Relaxed structures: amorphous Zr60Si26P14

A learned potential made each cell by melting and quenching, and DFT then relaxed it at 0 K.

A cell of the glass, with its volume free (14 P, 26 Si and 60 Zr atoms), relaxed in r2SCAN:
100
Lattice="12.4541 0 0 0 12.4541 0 0 0 12.4541" pbc="T T T"
Si 8.787 2.765 0.089
Si 9.631 11.8 0.416
Si 0.282 7.292 0.53
Si 2.255 12.201 0.741
Zr 10.556 9.192 0.829
Zr 11.348 3.213 0.983
P 8.316 7.873 1.004
Zr 0.98 9.835 0.951
Zr 1.778 4.889 1.092
Zr 7.508 10.414 1.403
Zr 12.095 0.072 1.5
Si 5.973 0.153 1.469
Zr 6.489 2.699 1.513
Zr 10.174 6.051 1.53
Zr 3.132 7.717 1.581
Zr 3.615 1.637 2.149
Zr 8.902 1.215 2.24
Si 1.038 2.488 2.342
P 7.617 4.837 2.314
Zr 4.812 5.088 2.373
Si 5.486 8.934 2.412
Zr 4.052 11.042 2.531
P 11.75 10.043 2.978
Si 9.937 3.568 3.233
Zr 6.988 7.032 3.385
Zr 0.497 7.76 3.37
Zr 9.651 8.407 3.641
Si 2.493 5.779 3.662
Zr 12.282 4.727 3.75
Zr 9.866 11.508 3.873
P 5.062 2.99 3.978
Zr 6.328 0.648 4.142
Si 9.383 5.738 4.146
Zr 11.625 1.616 4.261
Zr 1.25 11.143 4.326
Zr 3.876 8.09 4.374
Zr 7.493 3.637 4.533
Zr 2.512 3.097 4.641
Zr 6.931 9.939 4.624
P 3.356 0.271 4.708
P 8.996 1.363 5.22
Si 11.16 6.72 5.443
Zr 4.968 5.24 5.64
Si 1.755 8.833 5.716
P 11.693 11.924 6.007
Si 0.272 3.204 6.053
Zr 1.255 6.025 6.137
Si 5.903 7.892 6.089
Zr 10.12 4.137 6.22
Zr 11.503 9.28 6.168
Zr 4.127 10.619 6.301
Zr 8.488 7.011 6.353
P 6.462 11.963 6.366
Zr 4.685 1.644 6.752
Zr 1.498 0.695 6.899
Zr 8.987 11.248 6.879
P 7.275 4.545 6.974
Si 3.205 4.176 7.309
Zr 10.842 1.587 7.547
Zr 7.66 1.931 7.462
Zr 3.601 7.385 7.556
Zr 11.01 6.503 8.203
Zr 1.558 9.641 8.201
Si 9.748 8.947 8.423
Zr 0.752 3.898 8.55
Si 3.459 12.036 8.536
Zr 6.874 8.762 8.615
Zr 11.481 11.407 8.718
Zr 6.329 11.811 8.839
Si 1.102 6.845 8.858
P 10.768 3.881 8.953
Zr 5.398 4.577 9.029
P 9.026 0.289 9.122
Zr 8.536 4.852 9.209
P 0.466 1.287 9.389
Zr 3.041 2.17 9.353
Si 5.628 1.788 9.605
Zr 4.217 9.776 9.722
Si 4.732 7.176 9.861
P 6.886 6.657 10.122
Zr 11.929 8.683 10.404
Zr 9.043 10.527 10.497
Zr 1.599 11.641 10.6
Si 7.085 3.187 10.845
Si 2.378 4.473 10.839
Zr 9.23 7.361 10.861
Zr 10.688 1.322 10.97
Zr 12.206 5.447 10.989
P 6.496 10.433 11.023
Zr 2.394 7.577 11.139
Zr 7.49 0.605 11.498
Zr 4.46 0.021 11.605
Si 11.55 11.098 11.573
Si 9.759 4.724 11.705
Zr 1.393 2.112 11.947
Zr 4.53 3.175 11.875
Si 4.208 5.839 12.25
Zr 5.822 8.208 12.219
Si 3.348 10 12.302
Zr 7.156 5.376 12.391

A cell of the glass, with its volume free (14 P, 26 Si and 60 Zr atoms), relaxed in r2SCAN:
100
Lattice="12.4437 0 0 0 12.4437 0 0 0 12.4437" pbc="T T T"
Si 1.419 10.778 0.325
Zr 1.933 1.219 0.393
Si 6.848 8.1 0.443
P 4.235 2.661 0.583
Zr 10.619 1.925 0.931
Si 8.834 4.099 0.868
Zr 8.501 11.988 1.002
Zr 2.474 4.607 1.192
Zr 11.439 5.261 1.272
Zr 5.608 0.409 1.363
Si 0.984 7.077 1.47
Si 9.835 9.581 1.468
Zr 8.969 6.78 1.642
Zr 4.805 9.407 1.599
Si 8.006 2.052 1.88
Zr 6.111 3.957 1.855
P 3.211 11.779 1.934
Si 3.324 7.202 1.952
Si 6.069 6.826 2.296
Zr 0.273 12.244 2.414
Zr 1.956 9.393 2.801
Zr 0.262 3.082 3.031
Zr 3.31 1.944 3.171
Si 4.229 5.212 3.232
Zr 11.339 8.098 3.163
P 7.347 11.343 3.444
Zr 9.479 3.754 3.54
Si 10.72 1.37 3.61
Zr 7.684 8.76 3.574
Zr 10.06 11.236 3.803
P 11.524 5.419 3.929
Zr 1.642 5.922 3.878
Zr 4.825 11.223 4.081
Zr 6.876 1.312 4.213
Si 2.333 11.97 4.391
P 5.236 3.237 4.528
Zr 6.886 5.415 4.482
Zr 4.491 7.717 4.459
Si 0.268 10.545 4.606
Zr 0.343 0.873 5.39
Zr 9.676 6.411 5.425
Si 1.53 3.286 5.476
Si 9.749 9.075 5.46
Zr 12.374 8.058 5.849
Zr 3.72 4.831 5.898
P 5.377 9.583 5.93
Zr 9.428 1.319 5.97
P 8.853 3.932 6.131
P 2.359 7.262 6.058
Zr 4.009 1.323 6.198
Zr 7.963 10.987 6.193
Zr 2.504 10.204 6.457
P 5.743 6.105 6.645
Zr 7.308 8.022 6.699
Zr 11.476 3.785 6.844
Zr 6.414 3.447 6.985
Zr 11.484 10.917 6.954
Si 6.85 0.782 7.298
P 11.466 6.335 7.649
P 11.415 1.13 7.687
Zr 4.161 7.891 7.716
Zr 1.643 5.43 7.94
Zr 1.59 2.099 8.007
Zr 5.383 10.983 8.01
P 3.85 3.546 8.125
Zr 10 8.462 8.112
Zr 9.052 5.459 8.375
Si 3.078 12.198 8.4
Zr 8.938 2.106 8.689
Zr 0.944 8.265 8.77
Si 7.721 9.844 8.829
Zr 9.893 11.694 9.05
Zr 5.456 5.503 9.143
Zr 5.117 1.619 9.276
Si 3.223 9.793 9.334
Si 7.678 7.501 9.363
P 0.194 3.881 9.474
P 7.374 3.86 9.647
Si 3.113 6.611 9.992
Si 11.312 9.675 10.011
Zr 1.026 11.179 10.08
Si 2.472 1.011 10.295
Zr 7.223 12.035 10.307
Zr 12.077 1.515 10.367
Zr 5.551 8.726 10.501
Zr 2.701 3.655 10.596
Zr 10.189 3.871 10.88
Si 9.47 0.988 11.117
Zr 0.634 5.915 11.093
Zr 8.883 9.124 11.312
Zr 4.063 11.471 11.329
Si 10.294 6.549 11.412
Zr 7.611 5.846 11.516
Zr 7.193 2.393 11.757
Zr 2.579 8.468 11.947
Zr 11.147 11.474 12.134
Zr 4.696 6.109 12.28
Si 6.505 10.541 12.34
Si 0.314 3.37 12.431
Zr 11.884 8.542 12.378

A cell of the glass, with its volume free (14 P, 26 Si and 60 Zr atoms), relaxed in r2SCAN:
100
Lattice="12.4615 0 0 0 12.4615 0 0 0 12.4615" pbc="T T T"
Zr 6.151 10.667 0.088
P 5.017 8.238 0.337
Zr 9.176 8.956 0.372
Zr 1.105 0.413 0.834
Si 12.365 2.868 0.822
Si 10.667 11.616 0.861
Zr 2.821 3.335 1.03
Si 0.755 8.26 1.05
Zr 0.421 5.486 1.29
Zr 4.224 0.292 1.445
Zr 7.336 0.836 1.422
Zr 7.75 4.125 1.55
Zr 3.163 6.811 1.643
Zr 10.163 1.729 1.791
P 5.356 2.673 1.812
Zr 6.679 7.125 2.242
P 2.379 11.019 2.206
Zr 10.944 7.443 2.501
Zr 4.424 9.53 2.498
Si 10.596 4.581 2.648
Zr 12.279 10.595 2.683
Zr 8.832 11.028 2.853
P 6.087 11.44 2.885
P 8.736 8.435 3.215
Si 2.016 4.763 3.277
Zr 0.214 2.613 3.423
Zr 4.773 4.743 3.389
Zr 1.574 8.389 3.671
P 8.756 0.902 3.765
Zr 3.239 2.124 3.835
P 4.488 7.46 3.972
P 1.054 0.202 4.082
Zr 6.303 1.659 4.132
Si 7.241 4.583 4.188
Zr 3.778 11.658 4.5
Zr 9.493 3.15 4.61
Zr 6.705 9.351 4.634
Zr 12.047 5.662 4.889
Zr 8.989 6.437 5.027
Zr 10.955 0.278 5.204
Zr 10.684 9.154 5.156
Si 1.66 3.739 5.396
Zr 2.792 6.159 5.565
Zr 1.067 10.541 5.738
Si 8.622 10.972 5.651
Zr 6.037 6.552 5.846
Si 11.86 2.973 5.996
Zr 3.779 9.009 6.1
Si 4.547 1.191 6.169
P 0.659 7.954 6.19
Zr 1.638 1.193 6.471
Si 9.001 1.678 6.83
Zr 7.117 3.744 6.778
Zr 3.885 3.726 7.024
Zr 6.207 11.554 6.998
Si 10.702 7.03 7.106
Si 3.304 11.501 7.254
P 5.975 8.864 7.356
Zr 10.083 4.347 7.538
Zr 8.528 8.766 7.546
Si 12.135 11.75 7.504
Zr 0.856 4.548 7.796
Si 8.105 6.087 7.802
Zr 9.344 11.697 8.064
Zr 11.594 1.697 8.413
Si 2.879 6.17 8.363
Zr 11.924 9.197 8.43
Zr 5.521 6.422 8.681
P 1.961 2.335 8.816
Zr 4.373 1.102 8.863
Si 5.831 3.389 9.069
Zr 8.018 1.717 9.271
Zr 4.453 10.092 9.278
Zr 1.605 12.043 9.645
Si 11.533 5.065 9.672
Si 11.366 11.592 9.73
Si 6.495 11.927 9.831
Zr 9.849 7.058 9.966
P 1.745 9.268 9.951
Si 9.525 9.682 10.018
Si 10.117 3.22 10.067
Zr 3.555 4.063 10.144
Zr 7.75 4.643 10.409
Zr 0.825 6.794 10.576
Zr 3.719 7.428 10.686
Zr 0.699 3.282 10.904
Zr 6.952 8.202 10.883
Si 4.146 12.013 11.184
Zr 11.11 1.145 11.419
Si 2.932 1.559 11.455
Zr 8.712 11.842 11.484
Zr 5.779 2.044 11.577
Zr 11.979 9.893 11.652
Si 8.632 2.442 11.977
P 2.474 5.41 12.002
Zr 10.422 4.743 12.28
Si 11.324 7.337 12.327
Zr 5.336 5.451 12.39
P 8.077 6.322 12.409
Zr 2.719 9.837 12.373

A cell of the glass, with its volume free (14 P, 26 Si and 60 Zr atoms), relaxed in r2SCAN:
100
Lattice="12.4453 0 0 0 12.4453 0 0 0 12.4453" pbc="T T T"
Si 2.885 1.315 0.042
Zr 11.163 9.544 0.174
Zr 5.497 2.168 0.387
P 8.645 10.151 0.649
Zr 2.885 4.709 0.699
Zr 7.906 7.616 0.799
P 8.947 5.073 0.932
Zr 0.75 12.017 0.853
Zr 4.048 11.553 1.124
Zr 0.696 7.28 1.167
Si 11.403 1.787 1.307
Zr 8.587 2.463 1.533
Zr 4.195 7.817 1.5
Zr 6.216 5.038 1.684
Zr 11.565 4.543 1.83
Si 2.067 9.677 1.787
Si 10.598 7.432 1.904
Zr 9.727 12.033 1.969
Si 6.686 0.393 2.153
Zr 6.522 10.193 2.2
Zr 1.681 2.305 2.412
P 4.124 3.339 2.58
Si 1.445 5.232 3.029
Si 6.431 7.54 3.067
Zr 12.266 9.63 3.349
Zr 9.076 9.11 3.399
Zr 8.884 5.845 3.527
Si 1.972 7.765 3.468
Zr 6.261 2.603 3.688
Zr 2.115 11.676 3.663
Zr 4.08 5.699 3.964
Zr 11.051 1.543 4.111
Zr 4.286 9.026 4.201
Zr 11.904 6.723 4.322
Si 10.416 11.296 4.441
P 10.666 4.148 4.467
P 6.666 4.967 4.524
Zr 5.02 12.046 4.497
Zr 8.031 0.027 4.618
P 1.048 1.349 4.782
Si 6.813 9.953 4.846
Zr 3.469 2.2 4.996
Zr 0.823 4.027 5.43
P 9.661 7.65 5.626
Zr 8.374 3.05 5.848
Zr 7.082 7.247 5.761
P 2.94 10.958 6.042
Zr 0.193 11.446 5.981
Si 6.011 1.524 6.243
Zr 1.967 8.328 6.167
Si 4.418 7.124 6.333
Zr 8.992 10.138 6.489
Si 10.009 0.495 6.613
Si 11.004 2.911 6.57
Zr 5.194 4.243 6.673
Zr 10.335 5.423 6.767
Zr 11.655 8.749 7.044
Zr 5.016 9.789 6.954
Si 0.456 6.249 7.092
Zr 0.496 1.401 7.423
Si 2.68 3.067 7.46
Zr 3.937 0.479 7.763
Zr 7.569 12.338 7.946
Si 7.776 4.772 8.027
Zr 2.989 5.714 8.143
P 7.202 9.629 8.338
Zr 9.133 7.555 8.397
Zr 6.049 7.168 8.518
Zr 1.698 10.394 8.487
Zr 9.492 2.48 8.802
Zr 0.048 4.069 8.826
Zr 11.067 11.581 8.847
Si 3.476 8.391 8.991
Zr 6.379 2.253 9.121
Si 5.366 4.764 9.349
Si 9.923 5.107 9.418
Zr 0.877 7.323 9.759
Si 11.143 8.929 9.802
Zr 5.126 10.441 9.848
P 11.814 1.639 9.859
Zr 3.525 2.938 10.085
Zr 1.766 0.283 10.234
Si 1.98 4.935 10.522
Zr 8.632 9.775 10.456
Si 4.647 0.535 10.662
Si 7.717 7.323 10.666
P 0.261 10.84 10.946
Zr 7.636 4.69 11.019
Zr 5.009 6.981 11.174
Si 8.119 1.971 11.267
Zr 10.349 6.803 11.513
Zr 10.405 0.29 11.596
Zr 10.401 3.496 11.568
Zr 2.536 9.509 11.557
Si 0.032 5.276 11.722
Zr 0.764 2.703 11.832
P 5.117 4.439 11.767
P 2.538 6.997 11.912
Zr 7.03 12.023 11.969
P 5.3 9.574 12.264

A cell of the glass, with its volume free (14 P, 26 Si and 60 Zr atoms), relaxed in r2SCAN:
100
Lattice="12.4778 0 0 0 12.4778 0 0 0 12.4778" pbc="T T T"
Si 6.51 6.857 0.027
P 0.575 0.632 0.263
Si 10.35 6.682 0.396
Zr 5.472 9.507 0.542
P 2.694 5.34 0.584
Zr 8.615 4.637 0.749
P 6.443 12.119 0.661
Zr 0.009 4.979 0.786
Si 9.983 10.462 1.147
Zr 12.229 8.567 1.179
P 9.12 1.843 1.324
Zr 8.398 8.305 1.318
Si 2.854 8.632 1.515
Si 6.003 3.777 1.647
Si 0.21 2.544 1.946
Zr 4.819 6.411 1.924
Si 3.643 10.951 2.01
Zr 5.058 1.294 2.111
Zr 11.183 0.278 2.186
Zr 1.976 0.481 2.454
Zr 2.807 3.655 2.548
Zr 8.066 11.983 2.514
Zr 1.691 6.632 2.941
Zr 10.422 6.538 3.09
Si 6.708 9.519 3.177
Zr 10.142 3.319 3.338
P 0.256 4.484 3.445
Si 7.769 4.812 3.409
Zr 1.517 9.959 3.55
Zr 4.319 8.596 3.81
Zr 10.667 10.116 3.839
Si 8.647 8.409 4.044
Si 6.876 1.251 4.257
Si 3.438 1.712 4.306
Zr 5.33 3.643 4.31
Zr 4.943 11.544 4.262
P 12.323 8.01 4.362
P 0.132 12.052 4.398
Si 3.941 6.015 4.528
Zr 0.197 2.168 4.766
Zr 6.875 6.744 5.147
Zr 9.3 0.554 5.318
Si 9.341 5.403 5.265
Zr 2.348 3.986 5.601
Zr 11.98 5.472 5.722
Si 3.044 9.857 5.787
Zr 7.505 10.235 5.758
Zr 2.349 12.427 5.885
Zr 7.597 3.433 6.029
Zr 2.06 7.453 6.059
Si 10.399 2.976 6.235
Zr 10.207 8.005 6.205
Zr 0.311 10.006 6.345
P 10.207 10.728 6.421
Zr 6.33 0.741 6.94
Si 4.524 2.735 7.031
Zr 5.015 8.28 7.029
Si 4.699 11.09 6.97
Zr 4.496 5.353 7.124
Zr 11.626 0.451 7.221
Si 1.568 1.873 7.529
P 1.47 5.396 7.511
Zr 9.347 5.144 7.937
Si 6.808 6.152 8.08
Zr 12.204 3.592 8.254
Zr 8.676 11.581 8.319
Si 1.272 11.813 8.255
Zr 9.038 2.038 8.528
Zr 7.924 8.564 8.483
Zr 2.677 9.677 8.63
Zr 3.788 0.665 8.816
Si 3.027 6.952 8.756
Zr 0.349 7.266 8.872
Si 10.24 7.46 8.917
Zr 11.462 10.167 8.903
Zr 6.313 3.525 9.095
Zr 2.807 3.795 9.17
Zr 5.871 10.564 9.3
Si 6.706 0.63 9.646
Si 10.586 0.278 9.904
Zr 0.739 1.114 10.104
Zr 5.297 7.492 10.087
Si 8.752 3.756 10.59
Zr 10.922 5.346 10.649
Zr 8.214 6.437 10.614
P 4.513 2.417 10.773
P 0.496 3.774 10.798
P 3.966 9.717 10.899
P 0.411 9.078 10.971
P 7.414 9.027 11.121
Zr 10.114 8.831 11.199
Zr 8.426 11.577 11.495
Zr 2.477 7.499 11.568
Zr 4.554 12.335 11.597
Zr 4.971 4.759 11.849
Zr 11.654 11.271 11.792
Zr 10.945 2.267 11.987
Zr 7.025 2.064 12.114
Zr 2.32 2.587 12.312
Zr 2.03 10.831 12.342

A cell of the glass, with its volume free (14 P, 26 Si and 60 Zr atoms), relaxed in r2SCAN:
100
Lattice="12.3859 0 0 0 12.3859 0 0 0 12.3859" pbc="T T T"
Si 0.526 11.503 0.076
Si 4.471 1.083 0.35
Si 7.255 2.609 0.469
Zr 6.261 5.187 0.633
P 3.572 4.856 0.662
Si 5.451 9.902 1.222
Zr 9.86 3.305 1.276
Zr 1.133 3.898 1.27
Zr 0.995 9.071 1.334
Zr 8.079 10.305 1.318
Zr 1.983 0.932 1.393
Si 6.683 7.827 1.644
Si 10.533 9.084 1.595
Si 8.053 0.636 1.684
Zr 11.108 6.291 1.663
Zr 3.938 7.3 1.692
Zr 10.743 12.126 1.756
P 8.556 5.659 2.063
Zr 4.376 2.89 2.319
Si 12.022 2.028 2.424
Si 1.264 6.598 2.507
Si 3.442 9.914 2.494
Zr 5.276 12.183 2.629
Zr 7.373 3.062 3.206
Zr 1.324 11.332 3.377
Zr 8.837 8.069 3.491
Si 1.771 2.624 3.584
Zr 6.394 5.86 3.585
Si 9.868 2.084 3.679
Si 10.782 10.449 3.766
Zr 12.277 4.474 3.943
Zr 3.051 5.099 3.921
Zr 5.994 9.254 3.963
Zr 11.757 7.779 4.282
Zr 8.348 11.983 4.329
Zr 9.455 5.082 4.473
Zr 2.412 8.442 4.537
P 5.924 1.442 4.551
Si 3.83 10.851 4.733
P 4.615 7.029 4.949
Zr 12.034 0.857 5.092
Zr 3.219 1.084 5.08
P 1.283 6.221 5.528
Si 0.237 10.194 5.473
P 7.256 4.478 5.7
P 10.892 3.292 5.904
Zr 4.88 3.454 5.881
Zr 8.391 2.1 6.115
Zr 9.922 9.705 6.223
Zr 1.699 3.472 6.295
Zr 7.137 7.057 6.277
Si 9.99 7.045 6.438
Zr 5.693 12.106 6.421
P 9.92 12.361 6.471
Zr 4.648 8.999 6.64
Si 7.25 9.875 6.583
Zr 2.412 10.978 7.079
Zr 11.999 5.29 7.221
Zr 3.367 6.075 7.24
Zr 0.509 8.244 7.271
Si 1.226 1.09 7.415
Zr 9.149 4.702 7.655
Zr 11.867 11.323 7.93
Zr 10.956 1.969 8.169
Zr 6.347 4.57 8.262
Zr 3.817 1.209 8.513
Zr 8.652 11.594 8.598
P 3.848 3.8 8.734
Si 5.578 7.293 8.737
P 10.817 9.124 8.802
Si 8.034 2.322 8.897
Zr 8.311 8.072 8.875
Zr 5.714 10.374 9.029
Si 1.419 6.548 9.215
Zr 3.255 8.574 9.194
P 6.374 0.57 9.252
Zr 1.202 3.748 9.471
P 11.017 4.158 9.473
P 3.185 11.171 9.574
Zr 11.134 6.706 9.829
P 10.847 0.171 9.988
Zr 1.146 0.341 10.044
Zr 0.833 9.347 10.388
Zr 4.01 5.772 10.535
Si 6.893 6.009 10.515
Zr 5.793 2.747 10.656
Zr 8.798 4.073 10.834
Si 7.96 9.917 10.882
Zr 10.616 10.351 11.306
Zr 8.762 0.861 11.364
Zr 5.82 8.353 11.444
Zr 2.917 2.771 11.49
Zr 6.241 11.872 11.709
Si 11.52 4.596 11.814
Si 3.044 8.276 11.786
Zr 11.754 1.758 11.904
Zr 1.308 6.333 11.972
Si 11.546 7.975 12.064
Zr 3.351 10.908 12.147
Zr 8.764 7.418 12.24
